Relaxed structures from a DFT study of CCCCC adsorbed on Ir(211)

They can include metastable forms and reference structures, such as a clean host or a free molecule. Learned potentials proposed many of the starting structures, and made any amorphous part.

A slab (C5Ir72), relaxed in rev-vdW-DF2 with the first 36 atoms held:
77
Lattice="10.5678 0 0 -2.1136 10.3543 0 0 0 22.5" pbc="T T F"
Ir 9.511 0.863 6
Ir 7.397 2.589 6
Ir 5.284 4.314 6
Ir 3.17 6.04 6
Ir 1.057 7.766 6
Ir -1.057 9.492 6
Ir 3.523 0 6.788
Ir 1.409 1.726 6.788
Ir -0.705 3.451 6.788
Ir 7.75 5.177 6.788
Ir 5.636 6.903 6.788
Ir 3.523 8.629 6.788
Ir 5.988 0.863 7.575
Ir 3.875 2.589 7.575
Ir 1.761 4.314 7.575
Ir -0.352 6.04 7.575
Ir 8.102 7.766 7.575
Ir 5.988 9.492 7.575
Ir 0 0 8.363
Ir 8.454 1.726 8.363
Ir 6.341 3.451 8.363
Ir 4.227 5.177 8.363
Ir 2.114 6.903 8.363
Ir 0 8.629 8.363
Ir 2.466 0.863 9.151
Ir 0.352 2.589 9.151
Ir 8.806 4.314 9.151
Ir 6.693 6.04 9.151
Ir 4.579 7.766 9.151
Ir 2.466 9.492 9.151
Ir 7.045 0 9.938
Ir 4.932 1.726 9.938
Ir 2.818 3.451 9.938
Ir 0.705 5.177 9.938
Ir -1.409 6.903 9.938
Ir 7.045 8.629 9.938
Ir 9.496 0.843 10.716
Ir 7.389 2.578 10.713
Ir 5.268 4.295 10.716
Ir 3.159 6.015 10.709
Ir 1.04 7.745 10.71
Ir -1.079 9.475 10.709
Ir 1.394 1.708 11.446
Ir 5.622 6.885 11.446
Ir 9.849 3.425 11.463
Ir 7.726 5.158 11.463
Ir 3.492 8.607 11.482
Ir 1.393 10.32 11.482
Ir 6.007 0.886 12.248
Ir 3.891 2.585 12.266
Ir 1.758 4.335 12.28
Ir -0.351 6.041 12.257
Ir 8.123 7.767 12.28
Ir 5.981 9.507 12.266
Ir 10.564 0.001 13.135
Ir 8.457 1.733 13.149
Ir 6.347 3.456 13.149
Ir 4.228 5.174 13.135
Ir 2.128 6.9 13.085
Ir -0.006 8.642 13.085
Ir 2.417 0.87 13.766
Ir 0.345 2.564 13.776
Ir 8.793 4.297 13.765
Ir 6.67 6.028 13.776
Ir 4.596 7.72 13.766
Ir 2.445 9.466 13.812
Ir 2.757 3.385 14.507
Ir 6.992 8.555 14.507
Ir 4.86 1.755 14.581
Ir 0.674 5.116 14.587
Ir 9.105 6.861 14.587
Ir 4.975 10.29 14.581
C 5.39 0.13 15.65
C 0.142 6.646 15.746
C 2.446 9.466 16.003
C 0.866 7.531 16.418
C 1.672 8.52 16.461

A slab (C5Ir72), relaxed in rev-vdW-DF2 with the first 36 atoms held:
77
Lattice="10.5678 0 0 -2.1136 10.3543 0 0 0 22.5" pbc="T T F"
Ir 9.511 0.863 6
Ir 7.397 2.589 6
Ir 5.284 4.314 6
Ir 3.17 6.04 6
Ir 1.057 7.766 6
Ir -1.057 9.492 6
Ir 3.523 0 6.788
Ir 1.409 1.726 6.788
Ir -0.705 3.451 6.788
Ir 7.75 5.177 6.788
Ir 5.636 6.903 6.788
Ir 3.523 8.629 6.788
Ir 5.988 0.863 7.575
Ir 3.875 2.589 7.575
Ir 1.761 4.314 7.575
Ir -0.352 6.04 7.575
Ir 8.102 7.766 7.575
Ir 5.988 9.492 7.575
Ir 0 0 8.363
Ir 8.454 1.726 8.363
Ir 6.341 3.451 8.363
Ir 4.227 5.177 8.363
Ir 2.114 6.903 8.363
Ir 0 8.629 8.363
Ir 2.466 0.863 9.151
Ir 0.352 2.589 9.151
Ir 8.806 4.314 9.151
Ir 6.693 6.04 9.151
Ir 4.579 7.766 9.151
Ir 2.466 9.492 9.151
Ir 7.045 0 9.938
Ir 4.932 1.726 9.938
Ir 2.818 3.451 9.938
Ir 0.705 5.177 9.938
Ir -1.409 6.903 9.938
Ir 7.045 8.629 9.938
Ir 9.497 0.846 10.656
Ir 7.375 2.578 10.69
Ir 5.29 4.309 10.711
Ir 3.167 6.036 10.709
Ir 1.05 7.771 10.711
Ir -1.062 9.467 10.689
Ir 1.409 1.713 11.46
Ir 9.851 3.449 11.46
Ir 7.734 5.155 11.482
Ir 5.614 6.874 11.464
Ir 3.499 8.601 11.464
Ir 1.391 10.334 11.483
Ir 1.755 4.307 12.248
Ir 5.97 9.468 12.238
Ir 5.958 0.859 12.26
Ir 3.903 2.614 12.26
Ir -0.333 6.072 12.26
Ir 8.104 7.735 12.26
Ir 10.557 0.015 12.972
Ir 8.473 1.717 12.973
Ir 4.227 5.156 13.136
Ir 2.093 6.898 13.136
Ir 6.327 3.41 13.367
Ir -0.038 8.609 13.369
Ir 6.642 6.049 13.805
Ir 4.578 7.764 13.801
Ir 2.484 9.443 13.805
Ir 2.475 0.858 13.901
Ir 0.346 2.582 13.937
Ir 8.799 4.323 13.901
Ir 4.826 1.605 14.544
Ir 2.767 3.396 14.503
Ir 0.66 5.116 14.503
Ir 9.062 6.775 14.544
Ir 6.985 8.559 14.543
Ir 4.876 10.281 14.543
C 7.82 2.781 14.681
C -0.955 9.946 14.681
C 9.793 1.211 15.039
C 8.316 1.459 15.085
C 8.218 10.168 15.084

A slab (C5Ir72), relaxed in rev-vdW-DF2 with the first 36 atoms held:
77
Lattice="10.5678 0 0 -2.1136 10.3543 0 0 0 22.5" pbc="T T F"
Ir 9.511 0.863 6
Ir 7.397 2.589 6
Ir 5.284 4.314 6
Ir 3.17 6.04 6
Ir 1.057 7.766 6
Ir -1.057 9.492 6
Ir 3.523 0 6.788
Ir 1.409 1.726 6.788
Ir -0.705 3.451 6.788
Ir 7.75 5.177 6.788
Ir 5.636 6.903 6.788
Ir 3.523 8.629 6.788
Ir 5.988 0.863 7.575
Ir 3.875 2.589 7.575
Ir 1.761 4.314 7.575
Ir -0.352 6.04 7.575
Ir 8.102 7.766 7.575
Ir 5.988 9.492 7.575
Ir 0 0 8.363
Ir 8.454 1.726 8.363
Ir 6.341 3.451 8.363
Ir 4.227 5.177 8.363
Ir 2.114 6.903 8.363
Ir 0 8.629 8.363
Ir 2.466 0.863 9.151
Ir 0.352 2.589 9.151
Ir 8.806 4.314 9.151
Ir 6.693 6.04 9.151
Ir 4.579 7.766 9.151
Ir 2.466 9.492 9.151
Ir 7.045 0 9.938
Ir 4.932 1.726 9.938
Ir 2.818 3.451 9.938
Ir 0.705 5.177 9.938
Ir -1.409 6.903 9.938
Ir 7.045 8.629 9.938
Ir 9.505 0.864 10.701
Ir 7.373 2.578 10.732
Ir 5.271 4.298 10.72
Ir 3.16 6.017 10.701
Ir 1.041 7.748 10.703
Ir -1.062 9.488 10.696
Ir 1.391 1.702 11.462
Ir 9.844 3.424 11.462
Ir 7.728 5.154 11.482
Ir 5.627 6.888 11.456
Ir 3.5 8.598 11.461
Ir 1.391 10.337 11.46
Ir 1.757 4.287 12.241
Ir 8.106 7.787 12.24
Ir 6.001 9.495 12.24
Ir 5.987 0.878 12.268
Ir 3.869 2.566 12.258
Ir -0.359 6.039 12.253
Ir 10.561 0.007 13.143
Ir 8.437 1.73 13.143
Ir 4.241 5.183 13.104
Ir 2.092 6.9 13.116
Ir -0.01 8.62 13.14
Ir 6.378 3.428 13.364
Ir 2.412 0.793 13.757
Ir 0.321 2.566 13.789
Ir 8.85 4.305 13.8
Ir 2.404 9.435 13.768
Ir 6.784 6.104 13.889
Ir 4.535 7.844 13.874
Ir 0.696 5.168 14.541
Ir 9.16 6.864 14.507
Ir 7.016 8.638 14.505
Ir 4.871 10.298 14.5
Ir 4.905 1.503 14.585
Ir 2.683 3.434 14.613
C 2.734 5.596 14.838
C 5.339 4.06 15.036
C 4.027 6.236 15.039
C 5.272 5.475 15.06
C 4.417 3.119 15.512
